Relaxed structures from a DFT study of PH2 adsorbed on Co/Si-terminated CoSi(100)

They can include metastable forms and reference structures, such as a clean host or a free molecule. Learned potentials proposed many of the starting structures, and made any amorphous part.

A slab (Co48H2PSi48), relaxed in rev-vdW-DF2 with the first 48 atoms held:
99
Lattice="12.4992 0 0 -3.1248 9.3744 0 0 0 22.5" pbc="T T F"
Co 0 2.219 6
Co 6.25 2.219 6
Co 3.125 5.344 6
Co 9.374 5.344 6
Co 0 8.469 6
Co 6.25 8.469 6
Si 0.983 0 6.055
Si 7.232 0 6.055
Si 4.107 3.125 6.055
Si 10.357 3.125 6.055
Si 0.983 6.25 6.055
Si 7.232 6.25 6.055
Si 4.687 0.58 6.874
Si 10.937 0.58 6.874
Co 2.468 1.562 6.929
Co 8.718 1.562 6.929
Si 1.562 3.704 6.874
Si 7.812 3.704 6.874
Co -0.657 4.687 6.929
Co 5.593 4.687 6.929
Si -1.562 6.829 6.874
Si 4.687 6.829 6.874
Co 2.468 7.812 6.929
Co 8.718 7.812 6.929
Co 4.687 2.468 8.21
Co 10.937 2.468 8.21
Co 1.562 5.593 8.21
Co 7.812 5.593 8.21
Co -1.562 8.718 8.21
Co 4.687 8.718 8.21
Si 0.58 1.562 8.264
Si 6.829 1.562 8.264
Si 3.704 4.687 8.264
Si 9.954 4.687 8.264
Si 0.58 7.812 8.264
Si 6.829 7.812 8.264
Co 5.344 0 9.139
Co 11.594 0 9.139
Si 3.125 0.983 9.084
Si 9.374 0.983 9.084
Co 2.219 3.125 9.139
Co 8.469 3.125 9.139
Si 0 4.107 9.084
Si 6.25 4.107 9.084
Co -0.906 6.25 9.139
Co 5.344 6.25 9.139
Si 3.125 7.232 9.084
Si 9.374 7.232 9.084
Co 0.013 2.223 10.418
Co 6.267 2.217 10.424
Co 3.135 5.34 10.422
Co 9.384 5.342 10.427
Co 0.012 8.469 10.422
Co 6.26 8.468 10.424
Si 0.985 0.003 10.489
Si 4.107 3.127 10.488
Si 10.358 3.127 10.499
Si 0.984 6.239 10.492
Si 7.229 6.25 10.492
Si 4.11 9.373 10.495
Si 4.7 0.563 11.301
Si 10.942 0.579 11.3
Co 2.487 1.54 11.323
Co 8.743 1.541 11.312
Si 1.569 3.675 11.342
Si 7.816 3.697 11.305
Co -0.652 4.668 11.32
Co 5.603 4.66 11.31
Si -1.563 6.834 11.293
Si 4.688 6.816 11.304
Co 2.483 7.78 11.307
Co 8.728 7.795 11.303
Co 4.748 2.481 12.592
Co 11 2.503 12.625
Co 1.58 5.577 12.598
Co 7.849 5.62 12.609
Co -1.513 8.748 12.608
Co 4.732 8.736 12.612
Si 0.614 1.546 12.815
Si 6.866 1.546 12.84
Si 9.966 4.689 12.847
Si 0.621 7.787 12.848
Si 6.856 7.799 12.848
Si 3.725 4.651 12.866
Co 8.459 3.077 13.411
Co -0.943 6.25 13.393
Co 5.329 6.197 13.404
Co 2.231 9.312 13.399
Co 8.46 9.335 13.402
Si 3.256 0.911 13.488
Si 9.475 0.954 13.47
Co 2.296 2.973 13.484
Si 6.34 4.074 13.472
Si 3.207 7.169 13.468
Si 9.453 7.218 13.46
Si -0.038 4.146 13.576
P 1.251 3.444 15.302
H 0.598 2.523 16.17
H 1.529 4.526 16.184

A slab (Co48H2PSi48), relaxed in rev-vdW-DF2 with the first 48 atoms held:
99
Lattice="12.4992 0 0 -3.1248 9.3744 0 0 0 22.5" pbc="T T F"
Co 0 2.219 6
Co 6.25 2.219 6
Co 3.125 5.344 6
Co 9.374 5.344 6
Co 0 8.469 6
Co 6.25 8.469 6
Si 0.983 0 6.055
Si 7.232 0 6.055
Si 4.107 3.125 6.055
Si 10.357 3.125 6.055
Si 0.983 6.25 6.055
Si 7.232 6.25 6.055
Si 4.687 0.58 6.874
Si 10.937 0.58 6.874
Co 2.468 1.562 6.929
Co 8.718 1.562 6.929
Si 1.562 3.704 6.874
Si 7.812 3.704 6.874
Co -0.657 4.687 6.929
Co 5.593 4.687 6.929
Si -1.562 6.829 6.874
Si 4.687 6.829 6.874
Co 2.468 7.812 6.929
Co 8.718 7.812 6.929
Co 4.687 2.468 8.21
Co 10.937 2.468 8.21
Co 1.562 5.593 8.21
Co 7.812 5.593 8.21
Co -1.562 8.718 8.21
Co 4.687 8.718 8.21
Si 0.58 1.562 8.264
Si 6.829 1.562 8.264
Si 3.704 4.687 8.264
Si 9.954 4.687 8.264
Si 0.58 7.812 8.264
Si 6.829 7.812 8.264
Co 5.344 0 9.139
Co 11.594 0 9.139
Si 3.125 0.983 9.084
Si 9.374 0.983 9.084
Co 2.219 3.125 9.139
Co 8.469 3.125 9.139
Si 0 4.107 9.084
Si 6.25 4.107 9.084
Co -0.906 6.25 9.139
Co 5.344 6.25 9.139
Si 3.125 7.232 9.084
Si 9.374 7.232 9.084
Co 0.011 2.215 10.421
Co 6.26 2.216 10.422
Co 3.134 5.342 10.426
Co 9.39 5.34 10.422
Co 0.016 8.467 10.426
Co 6.265 8.48 10.432
Si 7.237 0.005 10.499
Si 4.106 3.125 10.492
Si 10.351 3.12 10.504
Si 0.983 6.248 10.495
Si 7.235 6.246 10.481
Si -2.138 9.373 10.491
Si 4.694 0.574 11.301
Si 10.96 0.565 11.298
Co 2.484 1.536 11.311
Si 1.564 3.692 11.303
Si 7.82 3.7 11.305
Co -0.644 4.657 11.314
Co 5.601 4.671 11.303
Si -1.549 6.814 11.3
Si 4.692 6.823 11.304
Co 2.488 7.789 11.311
Co 8.74 7.776 11.304
Co 8.733 1.54 11.375
Co 4.732 2.501 12.614
Co 10.96 2.459 12.61
Co 1.605 5.609 12.612
Co 7.85 5.624 12.594
Co -1.505 8.733 12.604
Co 4.74 8.729 12.615
Si 0.603 1.547 12.847
Si 6.847 1.556 12.808
Si 3.729 4.674 12.841
Si 0.618 7.794 12.847
Si 6.864 7.781 12.837
Si 9.974 4.657 12.865
Co 2.208 3.07 13.407
Co -0.907 6.192 13.403
Co 5.332 6.199 13.42
Co 2.215 9.332 13.404
Co 8.508 9.291 13.386
Si 3.227 0.947 13.468
Co 8.416 3.115 13.486
Si 0.083 4.056 13.47
Si 6.328 4.094 13.464
Si 3.216 7.203 13.473
Si 9.486 7.17 13.459
Si 9.516 0.838 13.553
P 8.777 2.012 15.344
H 7.809 1.342 16.144
H 9.848 2.157 16.268

A slab (Co48H2PSi48), relaxed in rev-vdW-DF2 with the first 48 atoms held:
99
Lattice="12.4992 0 0 -3.1248 9.3744 0 0 0 22.5" pbc="T T F"
Co 0 2.219 6
Co 6.25 2.219 6
Co 3.125 5.344 6
Co 9.374 5.344 6
Co 0 8.469 6
Co 6.25 8.469 6
Si 0.983 0 6.055
Si 7.232 0 6.055
Si 4.107 3.125 6.055
Si 10.357 3.125 6.055
Si 0.983 6.25 6.055
Si 7.232 6.25 6.055
Si 4.687 0.58 6.874
Si 10.937 0.58 6.874
Co 2.468 1.562 6.929
Co 8.718 1.562 6.929
Si 1.562 3.704 6.874
Si 7.812 3.704 6.874
Co -0.657 4.687 6.929
Co 5.593 4.687 6.929
Si -1.562 6.829 6.874
Si 4.687 6.829 6.874
Co 2.468 7.812 6.929
Co 8.718 7.812 6.929
Co 4.687 2.468 8.21
Co 10.937 2.468 8.21
Co 1.562 5.593 8.21
Co 7.812 5.593 8.21
Co -1.562 8.718 8.21
Co 4.687 8.718 8.21
Si 0.58 1.562 8.264
Si 6.829 1.562 8.264
Si 3.704 4.687 8.264
Si 9.954 4.687 8.264
Si 0.58 7.812 8.264
Si 6.829 7.812 8.264
Co 5.344 0 9.139
Co 11.594 0 9.139
Si 3.125 0.983 9.084
Si 9.374 0.983 9.084
Co 2.219 3.125 9.139
Co 8.469 3.125 9.139
Si 0 4.107 9.084
Si 6.25 4.107 9.084
Co -0.906 6.25 9.139
Co 5.344 6.25 9.139
Si 3.125 7.232 9.084
Si 9.374 7.232 9.084
Co 0.012 2.221 10.423
Co 6.268 2.225 10.428
Co 3.131 5.339 10.419
Co 9.372 5.338 10.447
Co 0.012 8.46 10.423
Co 6.257 8.462 10.419
Si 7.231 0.003 10.48
Si 4.106 3.126 10.489
Si 10.357 3.131 10.499
Si 0.985 6.245 10.497
Si 7.231 6.235 10.52
Si -2.142 9.373 10.49
Si 4.692 0.553 11.3
Si 10.948 0.59 11.284
Co 2.479 1.534 11.307
Co 8.737 1.541 11.296
Si 1.573 3.696 11.302
Si 7.827 3.714 11.313
Co -0.633 4.663 11.314
Co 5.612 4.67 11.327
Si -1.551 6.819 11.303
Si 4.692 6.809 11.309
Co 2.49 7.776 11.317
Co 8.738 7.779 11.318
Co 4.712 2.456 12.587
Co 10.987 2.493 12.619
Co 1.633 5.614 12.62
Co -1.503 8.745 12.606
Co 4.712 8.742 12.59
Si 6.82 7.89 12.715
Si 6.866 1.518 12.831
Co 7.908 5.645 12.76
Si 0.619 7.795 12.839
Si 0.617 1.551 12.854
Si 3.751 4.677 12.856
Si 10.017 4.656 12.867
Co 2.224 3.077 13.397
Co 8.442 3.078 13.406
Si 6.286 3.955 13.426
Co -0.893 6.203 13.408
Co 2.22 9.305 13.414
Co 8.453 9.34 13.385
Si 3.216 0.938 13.473
Si 9.462 0.961 13.469
Si 0.111 4.076 13.479
Co 5.41 6.185 13.466
Si 3.254 7.188 13.493
Si 9.51 7.221 13.48
P 7.088 6.094 14.849
H 7.57 7.29 15.489
H 7.514 5.135 15.816

A slab (Co48H2PSi48), relaxed in rev-vdW-DF2 with the first 48 atoms held:
99
Lattice="12.4992 0 0 -3.1248 9.3744 0 0 0 22.5" pbc="T T F"
Co 0 2.219 6
Co 6.25 2.219 6
Co 3.125 5.344 6
Co 9.374 5.344 6
Co 0 8.469 6
Co 6.25 8.469 6
Si 0.983 0 6.055
Si 7.232 0 6.055
Si 4.107 3.125 6.055
Si 10.357 3.125 6.055
Si 0.983 6.25 6.055
Si 7.232 6.25 6.055
Si 4.687 0.58 6.874
Si 10.937 0.58 6.874
Co 2.468 1.562 6.929
Co 8.718 1.562 6.929
Si 1.562 3.704 6.874
Si 7.812 3.704 6.874
Co -0.657 4.687 6.929
Co 5.593 4.687 6.929
Si -1.562 6.829 6.874
Si 4.687 6.829 6.874
Co 2.468 7.812 6.929
Co 8.718 7.812 6.929
Co 4.687 2.468 8.21
Co 10.937 2.468 8.21
Co 1.562 5.593 8.21
Co 7.812 5.593 8.21
Co -1.562 8.718 8.21
Co 4.687 8.718 8.21
Si 0.58 1.562 8.264
Si 6.829 1.562 8.264
Si 3.704 4.687 8.264
Si 9.954 4.687 8.264
Si 0.58 7.812 8.264
Si 6.829 7.812 8.264
Co 5.344 0 9.139
Co 11.594 0 9.139
Si 3.125 0.983 9.084
Si 9.374 0.983 9.084
Co 2.219 3.125 9.139
Co 8.469 3.125 9.139
Si 0 4.107 9.084
Si 6.25 4.107 9.084
Co -0.906 6.25 9.139
Co 5.344 6.25 9.139
Si 3.125 7.232 9.084
Si 9.374 7.232 9.084
Co 0.01 2.207 10.418
Co 6.264 2.222 10.421
Co 3.143 5.339 10.43
Co 9.368 5.336 10.445
Co 0.008 8.464 10.418
Co 6.258 8.476 10.438
Si 0.979 0 10.49
Si 7.234 0.009 10.503
Si 4.106 3.123 10.484
Si 10.36 3.115 10.483
Si 0.989 6.252 10.483
Si 7.23 6.252 10.513
Si 4.691 0.557 11.296
Si 10.937 0.564 11.313
Co 2.481 1.534 11.308
Si 1.568 3.688 11.3
Si 7.819 3.723 11.308
Co -0.616 4.659 11.279
Co 5.625 4.671 11.302
Si -1.556 6.828 11.292
Si 4.69 6.826 11.307
Co 2.488 7.784 11.305
Co 8.727 7.773 11.336
Co 8.716 1.573 11.351
Co 4.706 2.46 12.589
Co 10.981 2.478 12.603
Co 1.599 5.615 12.599
Co -1.509 8.749 12.6
Co 4.733 8.737 12.63
Si 10.056 4.643 12.732
Si 0.607 1.548 12.836
Si 3.707 4.676 12.827
Co 7.872 5.609 12.788
Si 0.61 7.797 12.836
Si 6.865 1.532 12.867
Si 6.85 7.814 12.869
Co 2.204 3.07 13.403
Si 6.205 3.989 13.406
Co -0.911 6.198 13.387
Co 5.323 6.182 13.415
Co 2.212 9.318 13.401
Co 8.46 9.332 13.419
Si 3.213 0.936 13.478
Si 9.459 0.973 13.519
Co 8.461 3.12 13.479
Si 0.09 4.075 13.477
Si 3.212 7.194 13.473
Si 9.506 7.229 13.49
P 8.286 4.774 14.865
H 9.438 5.282 15.557
H 7.292 5.011 15.86
